Relaxed structures from a DFT study of these cases:
- an inhibitor layer of pyridine (bound by pyridine → pyridine*) on bare Ru(0001)
- a full inhibitor layer of pyridine (bound by pyridine → pyridine*) on bare Ru(0001)

They can include metastable forms and reference structures, such as a clean host or a free molecule. Learned potentials proposed many of the starting structures, and made any amorphous part.

A slab (C25H25N5Ru100), relaxed in r2SCAN+rVV10 with the first 50 atoms held:
155
Lattice="13.485 0 0 -6.7425 11.6784 0 0 0 25" pbc="T T F"
Ru 0 1.557 6
Ru 2.697 1.557 6
Ru 5.394 1.557 6
Ru 8.091 1.557 6
Ru 10.788 1.557 6
Ru -1.349 3.893 6
Ru 1.348 3.893 6
Ru 4.045 3.893 6
Ru 6.742 3.893 6
Ru 9.439 3.893 6
Ru -2.697 6.229 6
Ru 0 6.229 6
Ru 2.697 6.229 6
Ru 5.394 6.229 6
Ru 8.091 6.229 6
Ru -4.046 8.564 6
Ru -1.349 8.564 6
Ru 1.348 8.564 6
Ru 4.045 8.564 6
Ru 6.742 8.564 6
Ru -5.394 10.9 6
Ru -2.697 10.9 6
Ru 0 10.9 6
Ru 2.697 10.9 6
Ru 5.394 10.9 6
Ru 1.348 0.779 8.126
Ru 4.045 0.779 8.126
Ru 6.742 0.779 8.126
Ru 9.439 0.779 8.126
Ru 12.136 0.779 8.126
Ru 0 3.114 8.126
Ru 2.697 3.114 8.126
Ru 5.394 3.114 8.126
Ru 8.091 3.114 8.126
Ru 10.788 3.114 8.126
Ru -1.349 5.45 8.126
Ru 1.348 5.45 8.126
Ru 4.045 5.45 8.126
Ru 6.742 5.45 8.126
Ru 9.439 5.45 8.126
Ru -2.697 7.786 8.126
Ru 0 7.786 8.126
Ru 2.697 7.786 8.126
Ru 5.394 7.786 8.126
Ru 8.091 7.786 8.126
Ru -4.046 10.121 8.126
Ru -1.349 10.121 8.126
Ru 1.348 10.121 8.126
Ru 4.045 10.121 8.126
Ru 6.742 10.121 8.126
Ru 2.692 1.549 10.233
Ru 8.088 1.556 10.249
Ru 1.356 3.879 10.233
Ru 4.047 3.891 10.243
Ru 6.735 3.892 10.238
Ru 9.431 3.888 10.248
Ru -2.701 6.236 10.249
Ru -0.006 6.227 10.246
Ru 8.094 6.217 10.246
Ru -1.349 8.559 10.239
Ru 4.042 8.567 10.249
Ru 6.734 8.561 10.227
Ru -5.393 10.903 10.247
Ru -2.703 10.898 10.246
Ru 2.695 10.892 10.244
Ru 5.393 10.907 10.238
Ru 5.394 1.547 10.257
Ru 0.008 1.553 10.269
Ru 10.786 1.551 10.262
Ru -1.34 3.886 10.253
Ru 2.701 6.236 10.252
Ru 5.401 6.223 10.253
Ru -4.043 8.564 10.256
Ru 1.345 8.563 10.258
Ru 0 10.899 10.253
Ru 4.051 0.747 12.276
Ru 12.147 0.738 12.289
Ru 6.7 0.755 12.29
Ru 2.682 3.113 12.29
Ru 5.343 3.092 12.333
Ru 8.093 3.116 12.343
Ru 10.812 3.095 12.318
Ru -1.382 5.449 12.307
Ru 1.39 5.457 12.286
Ru 4.026 5.476 12.308
Ru 9.422 5.502 12.287
Ru 2.715 7.743 12.296
Ru -2.736 7.802 12.29
Ru 5.419 7.799 12.275
Ru 8.105 7.821 12.282
Ru -4.029 10.091 12.286
Ru -1.388 10.137 12.283
Ru 1.321 10.106 12.32
Ru 6.78 10.074 12.267
Ru 1.377 0.745 12.398
Ru 9.441 0.773 12.364
Ru -0.032 3.109 12.412
Ru 6.758 5.509 12.404
Ru -0.034 7.759 12.375
Ru 4.128 10.103 12.423
H 1.334 3.871 13.369
C -1.105 3.394 14.153
N -1.661 4.658 14.196
C 5.388 4.796 14.321
C 2.746 9.363 14.333
C 6.567 2.764 14.432
N 5.358 3.411 14.419
C 7.827 4.872 14.427
N 1.615 10.15 14.396
C 4.259 11.269 14.428
C 1.815 11.52 14.437
C 9.837 0.46 14.49
N 1.592 0.62 14.541
C 7.847 3.42 14.469
H 4.417 5.275 14.529
C 6.581 5.565 14.536
N -0.121 7.711 14.535
H 2.564 8.294 14.519
C 4.072 9.856 14.548
H -1.333 9.388 14.629
H 11.954 0.003 14.746
H 6.481 1.726 14.733
H 2.809 2.298 14.656
H 8.729 5.401 14.729
H 1.078 6.033 14.685
H 7.218 10.56 14.665
H 7.686 0.389 14.77
H 6.525 6.572 14.931
H 4.84 9.201 14.945
H 9.951 1.424 14.971
H 8.662 2.938 14.999
C 2.333 1.511 15.234
H -2.625 6.163 15.231
C -0.816 8.637 15.223
C -5.709 11.293 15.247
C -2.233 5.154 15.313
C 0.526 6.776 15.258
H -0.65 1.675 15.364
C -1.128 2.645 15.352
C -1.706 3.149 16.501
C -2.28 4.427 16.482
C 2.519 1.438 16.602
C 0.507 6.736 16.64
C -0.904 8.65 16.604
C -5.572 11.157 16.616
H 3.136 2.188 17.081
H 1.051 5.949 17.148
H -1.493 9.423 17.081
H 7.433 10.322 17.111
C 1.926 0.408 17.32
C -0.226 7.686 17.337
H 11.778 2.561 17.412
H -2.735 4.859 17.364
H 2.054 0.327 18.393
H -0.27 7.674 18.42

A slab (C15H15N3Ru100), relaxed in r2SCAN+rVV10 with the first 50 atoms held:
133
Lattice="13.485 0 0 -6.7425 11.6784 0 0 0 25" pbc="T T F"
Ru 0 1.557 6
Ru 2.697 1.557 6
Ru 5.394 1.557 6
Ru 8.091 1.557 6
Ru 10.788 1.557 6
Ru -1.349 3.893 6
Ru 1.348 3.893 6
Ru 4.045 3.893 6
Ru 6.742 3.893 6
Ru 9.439 3.893 6
Ru -2.697 6.229 6
Ru 0 6.229 6
Ru 2.697 6.229 6
Ru 5.394 6.229 6
Ru 8.091 6.229 6
Ru -4.046 8.564 6
Ru -1.349 8.564 6
Ru 1.348 8.564 6
Ru 4.045 8.564 6
Ru 6.742 8.564 6
Ru -5.394 10.9 6
Ru -2.697 10.9 6
Ru 0 10.9 6
Ru 2.697 10.9 6
Ru 5.394 10.9 6
Ru 1.348 0.779 8.126
Ru 4.045 0.779 8.126
Ru 6.742 0.779 8.126
Ru 9.439 0.779 8.126
Ru 12.136 0.779 8.126
Ru 0 3.114 8.126
Ru 2.697 3.114 8.126
Ru 5.394 3.114 8.126
Ru 8.091 3.114 8.126
Ru 10.788 3.114 8.126
Ru -1.349 5.45 8.126
Ru 1.348 5.45 8.126
Ru 4.045 5.45 8.126
Ru 6.742 5.45 8.126
Ru 9.439 5.45 8.126
Ru -2.697 7.786 8.126
Ru 0 7.786 8.126
Ru 2.697 7.786 8.126
Ru 5.394 7.786 8.126
Ru 8.091 7.786 8.126
Ru -4.046 10.121 8.126
Ru -1.349 10.121 8.126
Ru 1.348 10.121 8.126
Ru 4.045 10.121 8.126
Ru 6.742 10.121 8.126
Ru -0.006 1.551 10.239
Ru 2.703 1.552 10.236
Ru 10.788 1.564 10.236
Ru -1.36 3.879 10.243
Ru 1.356 3.892 10.237
Ru -2.714 6.225 10.235
Ru 0.009 6.225 10.219
Ru 5.392 6.222 10.249
Ru -4.046 8.571 10.245
Ru -1.354 8.566 10.242
Ru 4.048 8.56 10.238
Ru 6.748 8.56 10.245
Ru -2.691 10.896 10.249
Ru 5.396 1.558 10.257
Ru 8.091 1.557 10.252
Ru 4.05 3.893 10.268
Ru 6.743 3.889 10.26
Ru 9.449 3.887 10.262
Ru 2.701 6.225 10.252
Ru 8.081 6.225 10.254
Ru 1.35 8.571 10.251
Ru -5.39 10.886 10.258
Ru -0.001 10.902 10.262
Ru 2.691 10.89 10.253
Ru 5.391 10.887 10.271
Ru 1.354 0.778 12.267
Ru 4.053 0.819 12.294
Ru 6.747 0.776 12.302
Ru 9.432 0.812 12.288
Ru 12.15 0.767 12.279
Ru 0.012 3.051 12.331
Ru 2.735 3.091 12.295
Ru 5.412 3.115 12.309
Ru 8.094 3.11 12.307
Ru 1.326 5.414 12.332
Ru 4.051 5.406 12.31
Ru 6.733 5.406 12.3
Ru 9.398 5.431 12.285
Ru -1.388 5.456 12.315
Ru -2.685 7.775 12.304
Ru -0.007 7.78 12.266
Ru 5.404 7.762 12.324
Ru -1.304 10.127 12.31
Ru 1.314 10.145 12.324
Ru 6.754 10.174 12.29
Ru 10.791 3.082 12.407
Ru 2.64 7.762 12.361
Ru 8.098 7.77 12.374
Ru 4.044 10.144 12.363
Ru -4.061 10.185 12.426
C 3.864 7.17 14.349
C -1.76 3.545 14.439
C 0.737 3.711 14.408
N 0.758 5.101 14.362
C -0.499 5.706 14.383
C -4.196 7.458 14.416
N -2.871 7.891 14.386
N 5.054 7.875 14.396
C 2.508 9.205 14.41
C -2.668 9.253 14.355
C 4.951 9.257 14.429
C -0.443 2.923 14.494
C -1.727 4.999 14.468
C 2.578 7.776 14.506
C 8.175 8.33 14.513
H -1.63 9.565 14.541
C -5.045 9.76 14.495
C 3.724 9.969 14.514
H 3.964 6.101 14.577
C -3.7 10.218 14.563
H 1.693 3.259 14.674
H 9.156 6.419 14.712
H -0.503 6.759 14.667
H 1.569 9.698 14.679
H 5.859 9.766 14.727
H -5.812 10.445 14.84
H -0.355 1.911 14.875
H -2.574 5.535 14.871
H 1.763 7.181 14.895
H 7.248 7.954 14.931
H 3.701 10.965 14.939
H -3.445 11.199 14.944
H 10.924 3.056 14.995
